Relaxed structures: AgCd2AlTe4

Biaxial strain was applied to AgCd2AlTe4 in the (001) plane. Positive strain is tensile. The atoms and the rest of the lattice relaxed, so that the only stress is the imposed one.

AgCd2AlTe4 (I-42m), relaxed in r2SCAN+D3(BJ)-ATM (our DFT code):
{"group": "I-42m", "cell": {"a": 6.437, "c": 12.539}, "sites": [["Ag", "2a", 0, 0, 0], ["Al", "2b", 0, 0, 0.5], ["Cd", "4d", 0, 0.5, 0.25], ["Te", "8i", 0.2387, 0.2387, 0.6175]]}

AgCd2AlTe4 (I-42m), relaxed in TM (VASP):
{"group": "I-42m", "cell": {"a": 6.415, "c": 12.479}, "sites": [["Ag", "2a", 0, 0, 0], ["Al", "2b", 0, 0, 0.5], ["Cd", "4d", 0, 0.5, 0.25], ["Te", "8i", 0.2395, 0.2395, 0.6171]]}

AgCd2AlTe4 (I-42m), -1.5% biaxial strain in the (001) plane, relaxed in HSE06 (our DFT code):
{"group": "I-42m", "cell": {"a": 6.38, "c": 12.849}, "sites": [["Ag", "2a", 0, 0, 0], ["Al", "2b", 0, 0, 0.5], ["Cd", "4d", 0, 0.5, 0.25], ["Te", "8i", 0.238, 0.238, 0.6177]]}

AgCd2AlTe4 (I-42m), -1.5% biaxial strain in the (001) plane, relaxed in PBEsol (our DFT code):
{"group": "I-42m", "cell": {"a": 6.288, "c": 12.801}, "sites": [["Ag", "2a", 0, 0, 0], ["Al", "2b", 0, 0, 0.5], ["Cd", "4d", 0, 0.5, 0.25], ["Te", "8i", 0.242, 0.242, 0.6176]]}

AgCd2AlTe4 (I-42m), -1.5% biaxial strain in the (001) plane, relaxed in r2SCAN (our DFT code):
{"group": "I-42m", "cell": {"a": 6.371, "c": 12.854}, "sites": [["Ag", "2a", 0, 0, 0], ["Al", "2b", 0, 0, 0.5], ["Cd", "4d", 0, 0.5, 0.25], ["Te", "8i", 0.2389, 0.2389, 0.6175]]}

AgCd2AlTe4 (I-42m), -1.5% biaxial strain in the (001) plane, relaxed in LDA (GPAW):
{"group": "I-42m", "cell": {"a": 6.194, "c": 12.653}, "sites": [["Ag", "2a", 0, 0, 0], ["Al", "2b", 0, 0, 0.5], ["Cd", "4d", 0, 0.5, 0.25], ["Te", "8i", 0.2435, 0.2435, 0.6182]]}

AgCd2AlTe4 (I-42m), -1.5% biaxial strain in the (001) plane, relaxed in r2SCAN+D3(BJ)-ATM (our DFT code):
{"group": "I-42m", "cell": {"a": 6.341, "c": 12.798}, "sites": [["Ag", "2a", 0, 0, 0], ["Al", "2b", 0, 0, 0.5], ["Cd", "4d", 0, 0.5, 0.25], ["Te", "8i", 0.2392, 0.2392, 0.6176]]}

AgCd2AlTe4 (I-42m), -1.5% biaxial strain in the (001) plane, relaxed in TM (VASP):
{"group": "I-42m", "cell": {"a": 6.318, "c": 12.757}, "sites": [["Ag", "2a", 0, 0, 0], ["Al", "2b", 0, 0, 0.5], ["Cd", "4d", 0, 0.5, 0.25], ["Te", "8i", 0.24, 0.24, 0.6172]]}

AgCd2AlTe4 (I-42m), +1.5% biaxial strain in the (001) plane, relaxed in HSE06 (our DFT code):
{"group": "I-42m", "cell": {"a": 6.574, "c": 12.356}, "sites": [["Ag", "2a", 0, 0, 0], ["Al", "2b", 0, 0, 0.5], ["Cd", "4d", 0, 0.5, 0.25], ["Te", "8i", 0.2367, 0.2367, 0.6176]]}

AgCd2AlTe4 (I-42m), +1.5% biaxial strain in the (001) plane, relaxed in PBEsol (our DFT code):
{"group": "I-42m", "cell": {"a": 6.48, "c": 12.286}, "sites": [["Ag", "2a", 0, 0, 0], ["Al", "2b", 0, 0, 0.5], ["Cd", "4d", 0, 0.5, 0.25], ["Te", "8i", 0.2411, 0.2411, 0.6174]]}

AgCd2AlTe4 (I-42m), +1.5% biaxial strain in the (001) plane, relaxed in r2SCAN (our DFT code):
{"group": "I-42m", "cell": {"a": 6.565, "c": 12.341}, "sites": [["Ag", "2a", 0, 0, 0], ["Al", "2b", 0, 0, 0.5], ["Cd", "4d", 0, 0.5, 0.25], ["Te", "8i", 0.2378, 0.2378, 0.6174]]}

AgCd2AlTe4 (I-42m), +1.5% biaxial strain in the (001) plane, relaxed in LDA (GPAW):
{"group": "I-42m", "cell": {"a": 6.383, "c": 12.14}, "sites": [["Ag", "2a", 0, 0, 0], ["Al", "2b", 0, 0, 0.5], ["Cd", "4d", 0, 0.5, 0.25], ["Te", "8i", 0.2427, 0.2427, 0.618]]}

AgCd2AlTe4 (I-42m), +1.5% biaxial strain in the (001) plane, relaxed in r2SCAN+D3(BJ)-ATM (our DFT code):
{"group": "I-42m", "cell": {"a": 6.534, "c": 12.273}, "sites": [["Ag", "2a", 0, 0, 0], ["Al", "2b", 0, 0, 0.5], ["Cd", "4d", 0, 0.5, 0.25], ["Te", "8i", 0.2381, 0.2381, 0.6174]]}

AgCd2AlTe4 (I-42m), +1.5% biaxial strain in the (001) plane, relaxed in TM (VASP):
{"group": "I-42m", "cell": {"a": 6.511, "c": 12.191}, "sites": [["Ag", "2a", 0, 0, 0], ["Al", "2b", 0, 0, 0.5], ["Cd", "4d", 0, 0.5, 0.25], ["Te", "8i", 0.239, 0.239, 0.6169]]}

AgCd2AlTe4 (I-42m), +3% biaxial strain in the (001) plane, relaxed in HSE06 (our DFT code):
{"group": "I-42m", "cell": {"a": 6.671, "c": 12.1}, "sites": [["Ag", "2a", 0, 0, 0], ["Al", "2b", 0, 0, 0.5], ["Cd", "4d", 0, 0.5, 0.25], ["Te", "8i", 0.236, 0.236, 0.6175]]}

AgCd2AlTe4 (I-42m), +3% biaxial strain in the (001) plane, relaxed in PBEsol (our DFT code):
{"group": "I-42m", "cell": {"a": 6.576, "c": 12.017}, "sites": [["Ag", "2a", 0, 0, 0], ["Al", "2b", 0, 0, 0.5], ["Cd", "4d", 0, 0.5, 0.25], ["Te", "8i", 0.2407, 0.2407, 0.6172]]}

AgCd2AlTe4 (I-42m), +3% biaxial strain in the (001) plane, relaxed in r2SCAN (our DFT code):
{"group": "I-42m", "cell": {"a": 6.662, "c": 12.073}, "sites": [["Ag", "2a", 0, 0, 0], ["Al", "2b", 0, 0, 0.5], ["Cd", "4d", 0, 0.5, 0.25], ["Te", "8i", 0.2371, 0.2371, 0.6173]]}

AgCd2AlTe4 (I-42m), +3% biaxial strain in the (001) plane, relaxed in LDA (GPAW):
{"group": "I-42m", "cell": {"a": 6.477, "c": 11.873}, "sites": [["Ag", "2a", 0, 0, 0], ["Al", "2b", 0, 0, 0.5], ["Cd", "4d", 0, 0.5, 0.25], ["Te", "8i", 0.2423, 0.2423, 0.6178]]}

AgCd2AlTe4 (I-42m), +3% biaxial strain in the (001) plane, relaxed in r2SCAN+D3(BJ)-ATM (our DFT code):
{"group": "I-42m", "cell": {"a": 6.63, "c": 11.997}, "sites": [["Ag", "2a", 0, 0, 0], ["Al", "2b", 0, 0, 0.5], ["Cd", "4d", 0, 0.5, 0.25], ["Te", "8i", 0.2375, 0.2375, 0.6173]]}

AgCd2AlTe4 (I-42m), +3% biaxial strain in the (001) plane, relaxed in TM (VASP):
{"group": "I-42m", "cell": {"a": 6.607, "c": 11.889}, "sites": [["Ag", "2a", 0, 0, 0], ["Al", "2b", 0, 0, 0.5], ["Cd", "4d", 0, 0.5, 0.25], ["Te", "8i", 0.2385, 0.2385, 0.6167]]}

AgCd2AlTe4 (I-42m), +3% biaxial strain in the (001) plane, other dimensions held, relaxed in HSE06 (our DFT code):
{"group": "I-42m", "cell": {"a": 6.671, "c": 12.605}, "sites": [["Ag", "2a", 0, 0, 0], ["Al", "2b", 0, 0, 0.5], ["Cd", "4d", 0, 0.5, 0.25], ["Te", "8i", 0.2352, 0.2352, 0.6177]]}

AgCd2AlTe4 (I-42m), +3% biaxial strain in the (001) plane, other dimensions held, relaxed in PBEsol (our DFT code):
{"group": "I-42m", "cell": {"a": 6.576, "c": 12.547}, "sites": [["Ag", "2a", 0, 0, 0], ["Al", "2b", 0, 0, 0.5], ["Cd", "4d", 0, 0.5, 0.25], ["Te", "8i", 0.2403, 0.2403, 0.6173]]}

AgCd2AlTe4 (I-42m), +3% biaxial strain in the (001) plane, other dimensions held, relaxed in r2SCAN (our DFT code):
{"group": "I-42m", "cell": {"a": 6.662, "c": 12.601}, "sites": [["Ag", "2a", 0, 0, 0], ["Al", "2b", 0, 0, 0.5], ["Cd", "4d", 0, 0.5, 0.25], ["Te", "8i", 0.2365, 0.2365, 0.6175]]}

AgCd2AlTe4 (I-42m), +3% biaxial strain in the (001) plane, other dimensions held, relaxed in LDA (GPAW):
{"group": "I-42m", "cell": {"a": 6.477, "c": 12.4}, "sites": [["Ag", "2a", 0, 0, 0], ["Al", "2b", 0, 0, 0.5], ["Cd", "4d", 0, 0.5, 0.25], ["Te", "8i", 0.2422, 0.2422, 0.618]]}

AgCd2AlTe4 (I-42m), +3% biaxial strain in the (001) plane, other dimensions held, relaxed in r2SCAN+D3(BJ)-ATM (our DFT code):
{"group": "I-42m", "cell": {"a": 6.63, "c": 12.539}, "sites": [["Ag", "2a", 0, 0, 0], ["Al", "2b", 0, 0, 0.5], ["Cd", "4d", 0, 0.5, 0.25], ["Te", "8i", 0.2369, 0.2369, 0.6175]]}

AgCd2AlTe4 (I-42m), +3% biaxial strain in the (001) plane, other dimensions held, relaxed in TM (VASP):
{"group": "I-42m", "cell": {"a": 6.607, "c": 12.477}, "sites": [["Ag", "2a", 0, 0, 0], ["Al", "2b", 0, 0, 0.5], ["Cd", "4d", 0, 0.5, 0.25], ["Te", "8i", 0.2378, 0.2378, 0.617]]}
